Relaxed structures from a DFT study of one Mn atom on free-standing monolayer 1H-TaS2 with two S vacancies, one in each face and as close as they can be

They can include metastable forms and reference structures, such as a clean host or a free molecule. Learned potentials proposed many of the starting structures, and made any amorphous part.

A slab (MnS30Ta16, net moment 2 μB), relaxed in rev-vdW-DF2:
47
Lattice="13.3021 0 0 -6.6511 11.52 0 0 0 17" pbc="T T F"
S 1.634 2.797 6.731
S 11.66 2.8 6.726
S 4.972 2.851 6.704
S 8.312 2.853 6.714
S 0 5.723 6.714
S 3.328 5.736 6.68
S 9.962 5.741 6.684
S 6.644 5.777 6.702
S -1.666 8.604 6.719
S 1.663 8.598 6.71
S 5.052 8.676 6.72
S 8.239 8.679 6.718
S -3.374 11.495 6.672
S -0.01 11.5 6.679
S 3.365 11.492 6.669
Ta 1.591 0.854 8.198
Ta 4.985 0.917 8.248
Ta 8.315 0.909 8.247
Ta 11.7 0.857 8.191
Ta -0.003 3.812 8.286
Ta 3.344 3.857 8.26
Ta 6.634 3.856 8.256
Ta 9.96 3.853 8.256
Ta -1.682 6.659 8.27
Ta 1.683 6.666 8.272
Ta 4.958 6.679 8.27
Ta 8.324 6.686 8.27
Ta -3.354 9.582 8.259
Ta 0.014 9.597 8.261
Ta 3.348 9.583 8.259
Ta 6.647 9.703 8.274
S 4.976 2.839 9.811
S 8.31 2.841 9.798
S -0.001 5.729 9.844
S 6.645 5.771 9.832
S -1.668 8.615 9.809
S 1.665 8.61 9.819
S 5.038 8.684 9.819
S 8.255 8.684 9.819
S -3.406 11.501 9.801
S -0.007 11.509 9.831
S 3.4 11.498 9.801
S 1.661 2.792 9.863
S 11.627 2.799 9.859
S 3.332 5.733 9.86
S 9.959 5.736 9.851
Mn -0.013 1.212 10.331

A slab (MnS30Ta16, net moment 1 μB), relaxed in rev-vdW-DF2:
47
Lattice="13.3021 0 0 -6.6511 11.52 0 0 0 17" pbc="T T F"
S 3.25 0.013 6.728
S 6.642 0.012 6.679
S 10.051 0.038 6.722
S 11.644 2.796 6.722
S 1.633 2.852 6.672
S 4.967 2.882 6.711
S 8.334 2.868 6.707
S -0.021 5.77 6.714
S 3.317 5.765 6.681
S 6.638 5.777 6.711
S 9.961 5.761 6.678
S -1.685 8.652 6.715
S 1.643 8.652 6.714
S 4.997 8.679 6.672
S 8.265 8.698 6.727
Ta 1.551 0.955 8.196
Ta 6.6 9.699 8.195
Ta 11.747 0.897 8.276
Ta 5.024 0.961 8.26
Ta 8.279 0.952 8.269
Ta -0.017 3.816 8.26
Ta 6.671 3.828 8.26
Ta 3.301 3.861 8.253
Ta 9.966 3.873 8.269
Ta -1.704 6.714 8.27
Ta 1.671 6.715 8.265
Ta 4.958 6.73 8.253
Ta 8.33 6.688 8.259
Ta -3.334 9.604 8.284
Ta -0.016 9.638 8.27
Ta 3.337 9.627 8.26
S 10.049 0.023 9.817
S 1.616 2.818 9.804
S 11.656 2.805 9.817
S 4.959 2.889 9.81
S 8.33 2.87 9.83
S -0.014 5.763 9.817
S 3.323 5.761 9.837
S 6.629 5.781 9.81
S -1.68 8.65 9.839
S 1.653 8.65 9.817
S 5.019 8.711 9.804
S 3.266 0.04 9.861
S 6.643 0.017 9.858
S 9.957 5.758 9.858
S 8.249 8.671 9.861
Mn -5.596 10.91 10.328

A slab (MnS30Ta16, net moment 3 μB), relaxed in rev-vdW-DF2:
47
Lattice="13.3021 0 0 -6.6511 11.52 0 0 0 17" pbc="T T F"
S 1.662 3.063 6.774
S 4.831 8.549 6.774
S 6.612 0.016 6.933
S 5.002 2.853 6.924
S 0.016 5.76 6.91
S 3.312 5.769 6.882
S 6.681 5.76 6.924
S 9.942 5.786 6.933
S -1.542 8.569 6.886
S 1.671 8.626 6.911
S 10.088 0.024 6.957
S 11.674 2.771 6.957
S 8.346 2.861 6.971
S -5.053 8.856 6.98
S -3.545 11.469 6.98
Ta 8.303 0.908 8.5
Ta 11.783 0.876 8.5
Ta 4.923 0.975 8.5
Ta 1.848 1.53 8.5
Ta -0.05 3.877 8.5
Ta 3.434 3.938 8.5
Ta 6.628 3.852 8.5
Ta 10.017 3.875 8.5
Ta -1.633 6.619 8.5
Ta 4.96 6.577 8.5
Ta 1.672 6.713 8.5
Ta 8.266 6.769 8.5
Ta 6.251 9.154 8.5
Ta -3.041 9.436 8.5
Ta 0.102 9.624 8.5
Ta 3.27 9.625 8.5
Mn -5.13 10.642 8.501
S 10.088 0.024 10.043
S 11.674 2.772 10.043
S 8.346 2.861 10.029
S -5.052 8.856 10.02
S -3.545 11.469 10.02
S 6.612 0.016 10.067
S 5.002 2.853 10.076
S 0.016 5.76 10.089
S 3.312 5.769 10.118
S 6.681 5.759 10.076
S 9.942 5.786 10.067
S -1.542 8.569 10.114
S 1.671 8.626 10.089
S 1.662 3.064 10.226
S 4.83 8.549 10.226

A slab (MnS30Ta16, net moment 2 μB), relaxed in rev-vdW-DF2:
47
Lattice="13.3021 0 0 -6.6511 11.52 0 0 0 17" pbc="T T F"
S 3.263 0.006 6.724
S 6.654 0.006 6.677
S 10.065 0.03 6.719
S 1.646 2.845 6.671
S 11.657 2.788 6.72
S 4.98 2.874 6.708
S 8.347 2.86 6.706
S -0.007 5.763 6.711
S 3.33 5.757 6.679
S 6.652 5.769 6.707
S 9.973 5.755 6.677
S -1.671 8.644 6.714
S 1.657 8.644 6.712
S 5.01 8.672 6.67
S 8.278 8.691 6.725
Ta 1.563 0.946 8.193
Ta 6.613 9.693 8.192
Ta 8.295 0.943 8.267
Ta 11.76 0.89 8.274
Ta 5.034 0.954 8.257
Ta -0.004 3.809 8.258
Ta 6.683 3.823 8.257
Ta 3.315 3.853 8.25
Ta 9.981 3.866 8.267
Ta -1.69 6.705 8.268
Ta 1.683 6.707 8.262
Ta 4.972 6.722 8.25
Ta 8.341 6.682 8.257
Ta -3.322 9.598 8.28
Ta -0.001 9.631 8.268
Ta 3.35 9.619 8.258
S 10.063 0.015 9.816
S 1.629 2.81 9.801
S 11.669 2.797 9.816
S 4.973 2.881 9.807
S 8.343 2.863 9.826
S -0.001 5.756 9.816
S 3.336 5.754 9.835
S 6.642 5.773 9.808
S -1.667 8.642 9.835
S 1.666 8.642 9.815
S 5.032 8.704 9.801
S 3.279 0.032 9.859
S 6.655 0.011 9.855
S 9.969 5.752 9.855
S 8.263 8.665 9.858
Mn -5.584 10.904 10.329
